Relaxed structures from a DFT study of interstitial C in Si3N4 (P63/m)

They can include metastable forms, forms that only their symmetry keeps from distorting, and reference structures, such as a clean host or a free molecule. Many lattices were held, and may come from another functional. Learned potentials proposed many of the starting structures, and made any amorphous part.

A supercell with the defect (1 C, 96 N and 72 Si atoms), relaxed in HSE06:
169
Lattice="0 -13.173 0 11.4082 -6.5865 0 -3.8027 6.5865 11.6245" pbc="T T T"
C 8.819 -6.622 0.162
Si 11.155 -17.093 0.725
N 8.605 -15.336 0.726
Si 5.371 -14.677 0.721
Si 10.02 -14.329 0.727
N 5.168 -12.963 0.711
N 1.331 -11.221 0.725
N 8.979 -11.226 0.723
Si 7.359 -10.588 0.721
N 7.525 -8.898 0.74
N -0.019 -8.797 0.732
N 4.788 -8.766 0.728
Si 9.139 -8.31 0.688
Si 1.582 -8.138 0.735
Si 6.208 -7.778 0.736
N 1.438 -6.415 0.747
N 5.182 -4.602 0.731
Si 3.59 -3.907 0.739
N 1.032 -2.213 0.721
N 3.793 -2.194 0.73
Si 2.405 -1.162 0.725
N 8.752 -6.61 1.434
N 10.368 -17.576 2.215
Si 7.787 -15.797 2.184
N 6.211 -15.106 2.17
N 2.37 -13.384 2.178
N 9.999 -13.387 2.18
Si 5.15 -12.031 2.166
Si 2.185 -11.659 2.178
Si 9.825 -11.66 2.178
N 6.573 -11.054 2.184
N 3.776 -10.984 2.172
Si 3.997 -9.271 2.184
N 10.044 -8.655 2.172
N 2.408 -8.584 2.192
N 6.154 -6.795 2.179
Si 1.399 -5.459 2.189
Si 5.986 -5.069 2.192
N 0.02 -4.431 2.177
N 2.792 -4.423 2.189
N 7.556 -4.335 2.239
Si 0.226 -2.717 2.178
Si 8.93 -5.305 2.483
N 8.616 -15.335 3.635
Si 5.377 -14.692 3.63
Si 10.026 -14.324 3.637
N 5.177 -12.974 3.611
N 1.363 -11.21 3.642
N 8.98 -11.21 3.623
Si 7.398 -10.492 3.607
N -0.003 -8.778 3.649
N 4.817 -8.769 3.629
N 7.607 -8.772 3.608
Si 1.591 -8.114 3.645
Si 9.206 -8.086 3.605
Si 6.219 -7.742 3.631
N 1.425 -6.391 3.646
N 5.169 -4.614 3.649
Si 3.585 -3.911 3.645
N 1.02 -2.19 3.631
N 3.791 -2.197 3.633
Si 2.41 -1.157 3.633
Si -0.206 -10.489 3.667
N 9.044 -6.356 3.829
Si 5.184 -12.009 5.035
Si 2.21 -11.654 5.09
N 3.8 -10.975 5.073
N 6.587 -10.985 5.057
Si 4.014 -9.261 5.085
N 2.427 -8.563 5.094
N -1.406 -6.789 5.087
N 6.189 -6.788 5.083
Si 1.383 -5.43 5.089
Si -1.59 -5.063 5.075
Si 6.015 -5.063 5.096
N 0.002 -4.393 5.081
N 2.782 -4.408 5.096
N 7.612 -4.384 5.129
Si 0.205 -2.675 5.084
Si 7.813 -2.666 5.091
N -1.376 -1.972 5.082
N 6.225 -1.977 5.07
N 2.382 -0.206 5.087
N -1.016 2.211 5.132
Si 9.004 -5.411 5.227
N 8.624 -15.34 6.539
N 5.223 -12.97 6.459
N 1.379 -11.199 6.548
N 8.983 -11.199 6.526
Si 7.406 -10.48 6.501
N 4.825 -8.754 6.534
N 7.614 -8.768 6.517
Si 1.597 -8.099 6.544
Si 9.21 -8.107 6.541
Si -1.381 -7.735 6.541
Si 6.229 -7.735 6.534
N 1.416 -6.377 6.538
N 5.178 -4.613 6.546
Si 3.593 -3.907 6.545
N 1.019 -2.176 6.539
N 3.803 -2.191 6.54
Si 5.398 -1.523 6.528
Si 2.42 -1.155 6.541
Si -0.198 -10.479 6.572
N 0.006 -8.766 6.56
N 9.033 -6.384 6.629
Si 5.203 -12.004 7.869
N 6.591 -10.965 7.946
N 3.812 -10.972 7.959
Si 4.016 -9.254 7.983
N 2.43 -8.553 7.995
N -1.415 -6.788 7.993
N 6.203 -6.788 7.987
Si 1.381 -5.426 7.985
Si -1.59 -5.063 7.981
Si 6.017 -5.064 7.996
N 0.001 -4.389 7.985
N 2.785 -4.407 7.996
N 7.611 -4.392 8.015
Si 0.217 -2.676 7.993
Si 7.815 -2.674 7.992
N -1.372 -1.987 7.996
N 6.232 -1.973 7.977
N 2.394 -0.208 7.997
Si 2.219 1.518 7.994
N -1.016 2.188 8.016
Si -2.412 1.16 8.054
N 5.244 0.222 9.274
Si 7.408 -10.479 9.402
N 7.609 -8.771 9.423
N 4.818 -8.745 9.437
Si 1.581 -8.099 9.437
Si -1.383 -7.741 9.443
Si 6.228 -7.734 9.437
N 1.379 -6.383 9.426
N -2.433 -4.619 9.431
N 5.177 -4.634 9.448
Si -2.204 -1.53 9.445
N 1.371 1.962 9.445
N -2.767 4.393 9.438
N 0 -8.781 9.456
Si 3.596 -3.916 9.45
N 1.019 -2.175 9.454
N 3.812 -2.195 9.459
Si 5.413 -1.514 9.454
Si 2.431 -1.159 9.452
N -2.362 0.19 9.477
Si -0.209 2.678 9.462
Si 5.15 -11.888 10.625
N 3.762 -10.915 10.837
N 6.581 -10.965 10.852
Si 3.99 -9.207 10.888
N 2.414 -8.515 10.896
N -1.429 -6.795 10.898
N 6.198 -6.803 10.897
Si 1.349 -5.443 10.878
Si -1.617 -5.071 10.895
Si 6.027 -5.074 10.895
N 2.771 -4.463 10.878
N -0.024 -4.397 10.891
N 7.637 -4.448 10.911
Si 0.197 -2.684 10.897
N 6.257 -2.13 10.855
N -1.393 -1.999 10.902
N 2.408 -0.207 10.914
Si -2.392 1.119 10.928
Si 2.198 1.522 10.9
N -1.008 2.165 10.914
Si -3.556 3.847 10.884
